Relaxed structures from a DFT study of these cases:
- a 2-atom Co cluster on monolayer WS2
- a single Co adatom on monolayer WS2
- a 3-atom Co cluster on monolayer WS2
- a 4-atom Co cluster on monolayer WS2
- a 5-atom Co cluster on monolayer WS2
- a 6-atom Co cluster on monolayer WS2

They can include metastable forms and reference structures, such as a clean host or a free molecule. Learned potentials proposed many of the starting structures, and made any amorphous part.

A slab (Co5S32W16, net moment 9 μB), relaxed in PBEsol:
53
Lattice="12.5852 0 0 6.2926 10.8991 0 0 0 21.4378" pbc="T T F"
S 4.719 0.876 1.938
S 3.154 3.642 1.927
S 6.325 3.653 1.949
S 1.567 0.888 1.965
S 7.88 0.912 1.965
S 11.011 0.92 1.98
S 9.452 3.634 1.982
S 12.577 3.641 1.968
S 4.718 6.365 1.977
S 7.857 6.359 1.989
S 10.999 6.363 1.97
S 14.155 6.365 1.952
S 6.284 9.07 1.983
S 9.427 9.073 1.976
S 12.581 9.075 1.954
S 15.742 9.092 1.97
W 9.441 0.005 3.545
W 1.585 2.724 3.503
W 4.747 2.709 3.474
W 7.872 2.726 3.538
W 9.437 5.45 3.548
W 12.583 5.462 3.53
W 15.72 5.451 3.496
W 11.012 8.177 3.538
W 14.164 8.188 3.522
W 9.439 10.894 3.534
W 12.594 10.889 3.515
W 18.864 10.891 3.539
W 11.019 2.729 3.556
W 6.28 5.442 3.552
W 7.858 8.174 3.555
W 17.287 8.175 3.553
S 1.559 0.917 5.106
S 4.73 0.919 5.086
S 7.861 0.908 5.101
S 11.011 0.909 5.119
S 3.198 3.569 5.061
S 6.276 3.614 5.094
S 9.438 3.633 5.117
S 12.641 3.658 5.113
S 7.859 6.352 5.116
S 11.009 6.363 5.108
S 14.11 6.394 5.138
S 6.28 9.08 5.119
S 9.442 9.088 5.113
S 12.591 9.089 5.096
S 15.718 9.086 5.114
S 4.703 6.351 5.168
Co 15.622 5.312 6.123
Co 13.826 3.805 7.039
Co 3.966 1.206 7.095
Co 1.806 1.587 7.15
Co 3.379 3.338 7.325

A slab (Co5S32W16, net moment 9 μB), relaxed in rev-vdW-DF2:
53
Lattice="12.6932 0 0 6.3466 10.9926 0 0 0 21.6218" pbc="T T F"
S 1.581 0.899 1.988
S 4.76 0.886 1.961
S 7.947 0.92 1.985
S 11.105 0.926 1.999
S 3.182 3.673 1.953
S 6.378 3.681 1.971
S 9.532 3.666 2.001
S 12.688 3.674 1.99
S 4.756 6.417 2
S 7.924 6.413 2.009
S 11.096 6.417 1.992
S 14.276 6.42 1.977
S 6.338 9.149 2.003
S 9.509 9.151 1.998
S 12.689 9.152 1.976
S 15.876 9.17 1.991
W 1.598 2.749 3.537
W 4.789 2.732 3.507
W 15.854 5.497 3.531
W 12.703 10.983 3.545
W 9.522 0.005 3.574
W 7.94 2.749 3.568
W 11.112 2.752 3.582
W 6.334 5.488 3.581
W 9.518 5.497 3.577
W 12.691 5.509 3.564
W 7.925 8.244 3.584
W 11.107 8.247 3.569
W 17.435 8.247 3.581
W 14.286 8.26 3.553
W 9.521 10.988 3.563
W 19.025 10.984 3.568
S 1.572 0.922 5.143
S 4.771 0.924 5.125
S 7.929 0.915 5.139
S 3.224 3.601 5.102
S 6.334 3.646 5.133
S 11.102 6.418 5.148
S 12.699 9.168 5.136
S 11.105 0.918 5.156
S 9.521 3.664 5.154
S 12.743 3.687 5.152
S 4.746 6.407 5.207
S 7.926 6.406 5.154
S 14.229 6.451 5.18
S 6.334 9.159 5.157
S 9.522 9.165 5.152
S 15.855 9.165 5.152
Co 15.75 5.351 6.188
Co 13.936 3.823 7.15
Co 4.011 1.209 7.191
Co 1.825 1.578 7.237
Co 3.401 3.364 7.412

A slab (Co5S32W16, net moment 7 μB), relaxed in PBEsol:
53
Lattice="12.5852 0 0 6.2926 10.8991 0 0 0 21.4378" pbc="T T F"
S 7.88 0.87 1.946
S 9.431 3.629 1.922
S 12.594 3.625 1.934
S 6.266 3.664 1.946
S 11.009 6.37 1.934
S 1.558 0.882 1.956
S 4.719 0.908 1.953
S 11.016 0.873 1.977
S 3.155 3.656 1.956
S 4.722 6.371 2.012
S 7.837 6.379 1.977
S 14.189 6.376 1.971
S 6.287 9.079 2.017
S 9.409 9.082 1.956
S 12.609 9.078 1.956
S 15.744 9.078 2.012
W 1.595 2.703 3.508
W 4.716 2.728 3.522
W 7.831 2.705 3.479
W 11.011 2.709 3.479
W 9.425 5.457 3.479
W 12.598 5.457 3.471
W 11.004 8.204 3.509
W 9.437 10.898 3.523
W 12.586 10.895 3.521
W 0.006 0.009 3.569
W 9.439 0.007 3.566
W 6.299 5.447 3.566
W 15.727 5.449 3.563
W 4.721 8.175 3.59
W 7.876 8.175 3.569
W 14.155 8.171 3.564
S 9.364 3.59 5.013
S 1.597 0.914 5.107
S 4.72 0.908 5.083
S 7.844 0.922 5.094
S 3.147 3.614 5.099
S 6.294 3.608 5.094
S 12.655 3.607 5.08
S 4.719 6.343 5.14
S 11.024 6.431 5.08
S 6.306 9.09 5.142
S 9.455 9.101 5.107
S 12.569 9.093 5.1
S 15.719 9.09 5.14
S 11.012 0.941 5.177
S 7.894 6.341 5.177
S 14.142 6.348 5.175
Co 12.443 5.367 6.132
Co 10.967 2.972 6.185
Co 9.629 5.287 6.184
Co 9.504 3.672 7.82
Co 11.311 4.713 7.966

A slab (Co5S32W16, net moment 7 μB), relaxed in rev-vdW-DF2:
53
Lattice="12.6932 0 0 6.3466 10.9926 0 0 0 21.6218" pbc="T T F"
S 1.577 0.89 1.977
S 4.756 0.914 1.978
S 7.944 0.883 1.97
S 11.109 0.885 1.998
S 3.183 3.684 1.977
S 6.323 3.69 1.97
S 9.51 3.659 1.951
S 12.699 3.658 1.959
S 4.763 6.425 2.03
S 7.907 6.43 1.998
S 11.104 6.421 1.959
S 14.308 6.429 1.993
S 6.34 9.156 2.033
S 9.492 9.165 1.978
S 12.715 9.159 1.977
S 15.879 9.157 2.03
W 1.608 2.727 3.536
W 7.899 2.728 3.518
W 11.106 2.732 3.516
W 9.506 5.504 3.516
W 12.707 5.504 3.506
W 11.099 8.274 3.537
W 0.006 0.007 3.593
W 9.52 0.006 3.594
W 4.757 2.751 3.553
W 6.352 5.493 3.594
W 15.863 5.494 3.59
W 4.762 8.245 3.616
W 7.943 8.246 3.593
W 14.277 8.242 3.59
W 9.518 10.991 3.56
W 12.694 10.988 3.553
S 1.605 0.923 5.146
S 4.762 0.917 5.125
S 7.913 0.925 5.135
S 3.173 3.646 5.137
S 6.344 3.642 5.135
S 9.45 3.623 5.06
S 12.765 3.636 5.124
S 11.118 6.488 5.124
S 9.535 9.173 5.146
S 12.677 9.169 5.138
S 11.109 0.943 5.21
S 4.759 6.399 5.176
S 7.958 6.401 5.21
S 14.268 6.405 5.21
S 6.36 9.168 5.177
S 15.854 9.167 5.176
Co 12.547 5.412 6.193
Co 11.064 3.015 6.27
Co 9.73 5.326 6.27
Co 9.612 3.717 7.95
Co 11.44 4.773 8.071

A slab (Co6S32W16, net moment 12 μB), relaxed in r2SCAN+rVV10:
54
Lattice="12.6804 0 0 6.3402 10.9816 0 0 0 21.6" pbc="T T F"
S 1.608 0.925 1.991
S 4.758 0.917 2.016
S 7.924 0.916 2.016
S 11.075 0.924 1.99
S 3.175 3.658 2.002
S 6.341 3.659 2.016
S 9.508 3.659 2.002
S 12.681 3.661 1.996
S 4.757 6.383 1.99
S 7.923 6.384 1.99
S 11.096 6.406 1.996
S 14.264 6.405 1.994
S 6.341 9.152 1.977
S 9.529 9.166 1.991
S 12.68 9.156 2.002
S 15.832 9.165 1.991
W 12.68 0.028 3.516
W 7.949 8.222 3.517
W 17.411 8.222 3.517
W 4.752 2.746 3.575
W 7.928 2.747 3.575
W 11.095 2.751 3.559
W 14.264 2.752 3.559
W 6.34 5.493 3.576
W 9.515 5.488 3.559
W 12.679 5.49 3.558
W 15.842 5.487 3.558
W 11.1 8.232 3.56
W 14.258 8.231 3.559
W 9.508 10.98 3.578
W 12.68 10.978 3.575
W 15.853 10.98 3.577
S 1.587 0.929 5.149
S 4.759 0.917 5.139
S 7.924 0.917 5.138
S 11.096 0.928 5.148
S 3.164 3.664 5.13
S 6.341 3.659 5.138
S 9.517 3.664 5.131
S 12.68 3.665 5.122
S 4.744 6.399 5.147
S 7.936 6.4 5.148
S 11.099 6.403 5.123
S 14.261 6.403 5.122
S 9.523 9.145 5.149
S 12.681 9.144 5.13
S 15.839 9.144 5.147
S 6.341 9.153 5.059
Co 4.901 8.317 6.333
Co 7.779 8.321 6.339
Co 6.343 10.82 6.331
Co 17.854 9.831 8.147
Co 6.337 7.812 8.158
Co 7.505 9.83 8.155

A slab (Co6S32W16, net moment 10 μB), relaxed in r2SCAN+rVV10:
54
Lattice="12.6804 0 0 6.3402 10.9816 0 0 0 21.6" pbc="T T F"
S 1.585 0.908 1.993
S 4.756 0.908 1.993
S 7.92 0.919 2.006
S 11.101 0.92 2.005
S 9.51 3.65 2.018
S 3.171 3.661 1.99
S 6.341 3.66 1.995
S 12.68 3.661 1.993
S 4.755 6.409 1.995
S 7.922 6.408 1.989
S 11.1 6.407 1.989
S 14.268 6.409 1.995
S 6.341 9.153 1.995
S 9.509 9.151 1.997
S 12.681 9.153 1.995
S 15.85 9.155 1.988
W 1.587 2.733 3.55
W 11.111 2.739 3.549
W 9.511 0.001 3.551
W 4.751 2.732 3.551
W 7.908 2.738 3.552
W 3.17 5.49 3.556
W 6.345 5.497 3.557
W 9.509 5.511 3.555
W 12.675 5.497 3.556
W 7.924 8.235 3.558
W 11.095 8.235 3.557
W 14.265 8.24 3.557
W 17.434 8.241 3.556
W 6.352 10.978 3.565
W 9.509 10.979 3.561
W 12.666 10.975 3.565
S 1.59 0.916 5.126
S 4.749 0.914 5.126
S 3.17 3.657 5.111
S 6.296 3.68 5.145
S 12.726 3.679 5.146
S 4.753 6.412 5.115
S 7.925 6.411 5.126
S 11.096 6.411 5.125
S 14.269 6.411 5.115
S 6.345 9.145 5.122
S 12.676 9.144 5.121
S 9.51 9.15 5.119
S 15.852 9.151 5.118
S 7.924 0.866 5.177
S 11.096 0.87 5.183
S 9.512 3.726 5.189
Co 7.918 2.753 6.215
Co 11.11 2.759 6.205
Co 9.506 1.397 7.257
Co 9.508 4.269 7.365
Co 8.264 2.805 8.535
Co 10.774 2.806 8.512

A slab (Co6S32W16, net moment 12 μB), relaxed in r2SCAN+rVV10:
54
Lattice="12.6804 0 0 6.3402 10.9816 0 0 0 21.6" pbc="T T F"
S 1.589 0.913 2.01
S 4.755 0.9 1.996
S 7.93 0.91 1.991
S 11.101 0.914 2.004
S 3.151 3.66 1.988
S 6.343 3.655 1.977
S 9.518 3.66 2.008
S 12.679 3.659 2.011
S 4.743 6.422 1.971
S 7.944 6.417 1.994
S 11.097 6.403 2.012
S 14.252 6.407 2
S 12.679 9.141 2.002
S 6.346 9.159 1.999
S 9.515 9.154 2.007
S 15.845 9.158 1.998
W 4.744 2.75 3.533
W 3.172 5.494 3.542
W 6.33 5.506 3.52
W 0.002 0 3.57
W 9.513 0.004 3.563
W 1.584 2.743 3.571
W 7.925 2.739 3.553
W 11.101 2.736 3.569
W 9.51 5.488 3.569
W 12.679 5.486 3.575
W 7.927 8.245 3.565
W 11.095 8.236 3.574
W 14.267 8.235 3.565
W 17.435 8.244 3.552
W 9.512 10.976 3.572
W 12.692 10.974 3.555
S 1.587 0.913 5.14
S 4.781 0.927 5.119
S 7.923 0.919 5.129
S 11.096 0.91 5.137
S 9.487 3.647 5.139
S 3.185 3.662 5.138
S 6.325 3.675 5.111
S 12.681 3.657 5.14
S 4.761 6.406 5.107
S 7.899 6.404 5.128
S 11.091 6.403 5.14
S 14.278 6.402 5.127
S 6.337 9.149 5.131
S 9.511 9.15 5.14
S 12.685 9.15 5.131
S 15.854 9.152 5.125
Co 5.09 1.809 7.154
Co 8.541 3.88 7.167
Co 4.955 5.942 7.25
Co 7.428 5.935 7.238
Co 3.801 3.761 7.262
Co 6.158 3.947 7.304

A slab (Co6S32W16, net moment 12 μB), relaxed in r2SCAN+rVV10:
54
Lattice="12.6804 0 0 6.3402 10.9816 0 0 0 21.6" pbc="T T F"
S 1.586 0.914 1.995
S 4.754 0.915 1.995
S 7.927 0.891 1.988
S 11.094 0.891 1.988
S 3.17 3.665 2.002
S 6.32 3.674 1.988
S 9.51 3.661 1.974
S 12.701 3.674 1.988
S 4.752 6.408 2.014
S 7.904 6.417 1.989
S 11.117 6.417 1.989
S 14.268 6.407 2.014
S 6.336 9.149 2.002
S 12.684 9.149 2.002
S 15.851 9.148 2.014
S 9.51 9.152 1.995
W 7.9 2.731 3.515
W 11.121 2.73 3.515
W 9.51 5.521 3.515
W 3.17 0 3.559
W 9.51 0.002 3.576
W 1.591 2.741 3.56
W 4.75 2.741 3.56
W 3.17 5.488 3.576
W 6.342 5.49 3.576
W 12.679 5.49 3.576
W 4.758 8.238 3.576
W 7.926 8.243 3.56
W 11.094 8.243 3.56
W 14.263 8.238 3.576
W 6.347 10.979 3.56
W 12.674 10.979 3.56
S 1.589 0.913 5.125
S 4.751 0.913 5.125
S 7.915 0.908 5.149
S 11.106 0.909 5.149
S 3.17 3.653 5.132
S 6.329 3.655 5.149
S 9.511 3.66 5.051
S 12.691 3.654 5.149
S 4.753 6.407 5.14
S 7.925 6.418 5.149
S 11.095 6.418 5.149
S 14.267 6.407 5.14
S 15.85 9.149 5.14
S 6.347 9.155 5.132
S 9.51 9.156 5.125
S 12.674 9.155 5.132
Co 8.08 2.835 6.341
Co 10.941 2.833 6.34
Co 9.507 5.312 6.34
Co 9.504 2.31 8.168
Co 8.346 4.34 8.17
Co 10.685 4.329 8.163

A slab (Co6S32W16, net moment 8 μB), relaxed in r2SCAN+rVV10:
54
Lattice="12.6804 0 0 6.3402 10.9816 0 0 0 21.6" pbc="T T F"
S 7.888 0.94 1.925
S 11.084 0.937 1.906
S 3.162 3.649 1.941
S 4.753 6.37 1.934
S 11.088 6.392 1.946
S 14.256 6.398 1.935
S 6.339 9.145 1.922
S 9.522 9.141 1.933
S 15.835 9.131 1.875
S 12.683 9.17 1.941
S 1.562 0.911 1.951
S 4.766 0.922 1.959
S 9.521 3.646 1.998
S 12.614 3.642 1.992
S 6.329 3.655 1.974
S 7.927 6.373 1.959
W 15.849 10.972 3.411
W 4.731 2.743 3.53
W 7.916 2.738 3.536
W 14.253 2.763 3.495
W 6.325 5.49 3.527
W 9.529 5.503 3.539
W 12.672 5.511 3.514
W 15.835 5.483 3.506
W 7.932 8.228 3.467
W 11.117 8.225 3.506
W 14.273 8.242 3.488
W 17.412 8.223 3.465
W 9.516 10.969 3.475
W 12.685 10.979 3.528
W 18.942 10.974 3.483
W 11.055 2.667 3.564
S 15.882 9.197 5.028
S 1.515 0.946 5.052
S 4.73 0.9 5.117
S 8.003 0.901 5.062
S 3.148 3.66 5.085
S 6.318 3.657 5.09
S 9.473 3.664 5.13
S 4.73 6.412 5.062
S 7.916 6.425 5.11
S 11.109 6.415 5.093
S 14.271 6.429 5.065
S 6.253 9.12 5.069
S 9.594 9.107 5.119
S 12.703 9.144 5.071
S 12.696 3.713 5.152
Co 10.933 0.668 5.368
Co 7.916 8.47 6.11
Co 9.243 10.875 6.152
Co 11.096 2.817 6.257
Co 6.557 10.68 6.507
Co 13.319 2.037 6.704
S 11.463 1.057 7.567

A slab (Co6S32W16, net moment 12 μB), relaxed in PBEsol:
54
Lattice="12.5852 0 0 6.2926 10.8991 0 0 0 21.4378" pbc="T T F"
S 6.299 3.627 1.937
S 4.707 6.369 1.95
S 1.577 0.904 1.976
S 4.718 0.892 1.966
S 7.868 0.89 1.951
S 11.018 0.908 1.969
S 3.126 3.642 1.955
S 9.455 3.641 1.965
S 12.584 3.636 1.974
S 7.882 6.371 1.964
S 11.012 6.359 1.983
S 14.148 6.36 1.975
S 6.295 9.087 1.97
S 9.441 9.089 1.979
S 12.584 9.076 1.977
S 15.728 9.082 1.97
W -0.001 0.001 3.542
W 3.147 0.001 3.548
W 9.442 0.002 3.533
W 4.705 2.729 3.498
W 7.879 2.71 3.505
W 11.018 2.72 3.537
W 14.152 2.723 3.537
W 9.433 5.447 3.544
W 12.583 5.446 3.549
W 3.148 5.452 3.528
W 6.288 5.459 3.497
W 7.865 8.184 3.54
W 11.009 8.177 3.55
W 14.16 8.175 3.544
W 17.304 8.178 3.533
W 12.593 10.897 3.535
S 1.569 0.909 5.114
S 4.739 0.938 5.114
S 7.87 0.917 5.102
S 11.011 0.906 5.109
S 3.155 3.633 5.115
S 6.302 3.618 5.051
S 9.414 3.622 5.119
S 12.584 3.628 5.113
S 4.732 6.346 5.105
S 7.843 6.351 5.116
S 11.005 6.356 5.116
S 14.166 6.355 5.109
S 6.289 9.084 5.11
S 9.436 9.085 5.118
S 12.587 9.085 5.112
S 15.736 9.086 5.106
Co 5.051 1.867 7.096
Co 8.504 3.833 7.118
Co 6.248 3.718 7.208
Co 3.89 3.755 7.177
Co 5.066 5.676 7.161
Co 7.412 5.702 7.159

A slab (Co6S32W16, net moment 12 μB), relaxed in rev-vdW-DF2:
54
Lattice="12.6932 0 0 6.3466 10.9926 0 0 0 21.6218" pbc="T T F"
S 1.589 0.912 1.997
S 4.759 0.902 1.988
S 7.936 0.899 1.973
S 11.113 0.914 1.989
S 3.156 3.672 1.978
S 6.352 3.658 1.961
S 9.535 3.672 1.986
S 12.692 3.668 1.994
S 4.747 6.422 1.971
S 7.949 6.425 1.987
S 11.105 6.412 2.006
S 14.27 6.414 1.998
S 6.349 9.165 1.991
S 9.521 9.166 2.001
S 12.692 9.155 2.001
S 15.863 9.159 1.991
W 7.948 2.733 3.536
W 4.745 2.751 3.533
W 6.341 5.507 3.528
W -0.001 0.001 3.571
W 3.174 0.001 3.577
W 9.524 0.001 3.562
W 11.113 2.743 3.564
W 14.273 2.746 3.566
W 3.176 5.499 3.559
W 9.514 5.493 3.576
W 12.691 5.492 3.58
W 11.103 8.247 3.58
W 14.281 8.245 3.576
W 17.453 8.248 3.561
W 7.933 8.255 3.57
W 12.701 10.992 3.567
S 7.94 0.922 5.139
S 11.106 0.914 5.147
S 6.357 3.651 5.085
S 4.772 6.402 5.144
S 14.286 6.409 5.149
S 6.342 9.163 5.149
S 15.872 9.164 5.145
S 1.583 0.917 5.152
S 4.778 0.943 5.155
S 3.178 3.664 5.152
S 9.498 3.651 5.159
S 12.692 3.658 5.152
S 7.91 6.408 5.154
S 11.1 6.411 5.157
S 9.518 9.164 5.158
S 12.694 9.163 5.152
Co 5.093 1.885 7.2
Co 8.591 3.882 7.226
Co 3.913 3.78 7.272
Co 6.309 3.753 7.275
Co 5.1 5.72 7.252
Co 7.476 5.764 7.25

A slab (Co6S32W16, net moment 6.2 μB), relaxed in PBEsol:
54
Lattice="12.5852 0 0 6.2926 10.8991 0 0 0 21.4378" pbc="T T F"
S 9.439 3.633 1.942
S 1.578 0.906 1.966
S 4.715 0.906 1.966
S 7.864 0.883 1.956
S 11.013 0.883 1.956
S 3.146 3.632 1.971
S 6.27 3.644 1.956
S 12.608 3.645 1.956
S 4.715 6.36 1.973
S 7.844 6.371 1.956
S 11.033 6.371 1.956
S 14.162 6.36 1.973
S 6.294 9.083 1.971
S 9.439 9.088 1.966
S 12.584 9.083 1.971
S 15.732 9.078 1.973
W 0.011 0.004 3.536
W 3.146 0 3.544
W 6.281 0.004 3.536
W 1.575 2.713 3.536
W 4.718 2.713 3.536
W 7.834 2.707 3.486
W 11.043 2.707 3.486
W 3.146 5.447 3.542
W 6.29 5.451 3.544
W 9.439 5.486 3.486
W 12.588 5.451 3.544
W 4.722 8.176 3.542
W 7.875 8.182 3.536
W 11.003 8.182 3.536
W 14.156 8.176 3.542
W 15.731 10.896 3.544
S 9.438 3.632 4.987
S 1.575 0.907 5.112
S 4.718 0.907 5.112
S 7.862 0.879 5.144
S 11.015 0.88 5.144
S 3.146 3.626 5.104
S 6.266 3.645 5.144
S 12.612 3.645 5.145
S 4.712 6.362 5.108
S 7.842 6.375 5.144
S 11.036 6.375 5.144
S 14.165 6.362 5.108
S 6.299 9.086 5.104
S 9.439 9.085 5.112
S 12.579 9.086 5.104
S 15.732 9.075 5.107
Co 7.957 2.777 6.126
Co 10.921 2.778 6.125
Co 9.439 5.344 6.124
Co 9.44 2.355 7.879
Co 8.331 4.274 7.877
Co 10.549 4.275 7.877

A slab (Co6S32W16, net moment 6 μB), relaxed in rev-vdW-DF2:
54
Lattice="12.6932 0 0 6.3466 10.9926 0 0 0 21.6218" pbc="T T F"
S 1.591 0.914 1.985
S 4.756 0.914 1.985
S 7.932 0.895 1.98
S 11.108 0.895 1.98
S 3.173 3.663 1.992
S 6.327 3.674 1.98
S 9.52 3.664 1.97
S 12.712 3.674 1.98
S 4.756 6.415 1.994
S 7.915 6.424 1.98
S 11.124 6.424 1.98
S 14.284 6.415 1.994
S 6.347 9.161 1.992
S 9.52 9.165 1.985
S 12.692 9.161 1.991
S 15.866 9.156 1.994
W 7.903 2.731 3.524
W 11.136 2.731 3.524
W 9.52 5.531 3.524
W 0.012 0.004 3.564
W 3.173 0 3.571
W 6.334 0.004 3.564
W 1.589 2.736 3.564
W 4.757 2.736 3.564
W 3.173 5.494 3.571
W 6.343 5.498 3.573
W 12.697 5.498 3.573
W 4.762 8.246 3.571
W 14.278 8.246 3.571
W 7.943 8.253 3.564
W 11.097 8.253 3.564
W 15.867 10.989 3.573
S 9.52 3.664 5.044
S 1.59 0.914 5.149
S 4.757 0.914 5.149
S 3.173 3.657 5.142
S 4.753 6.417 5.145
S 14.287 6.417 5.145
S 6.353 9.164 5.142
S 9.52 9.164 5.149
S 12.687 9.164 5.142
S 15.867 9.152 5.145
S 7.929 0.882 5.182
S 11.11 0.882 5.183
S 6.316 3.678 5.183
S 12.724 3.678 5.183
S 7.906 6.433 5.183
S 11.134 6.433 5.182
Co 8.018 2.797 6.189
Co 11.021 2.797 6.189
Co 9.52 5.398 6.189
Co 9.52 2.365 7.952
Co 8.395 4.314 7.951
Co 10.645 4.314 7.952
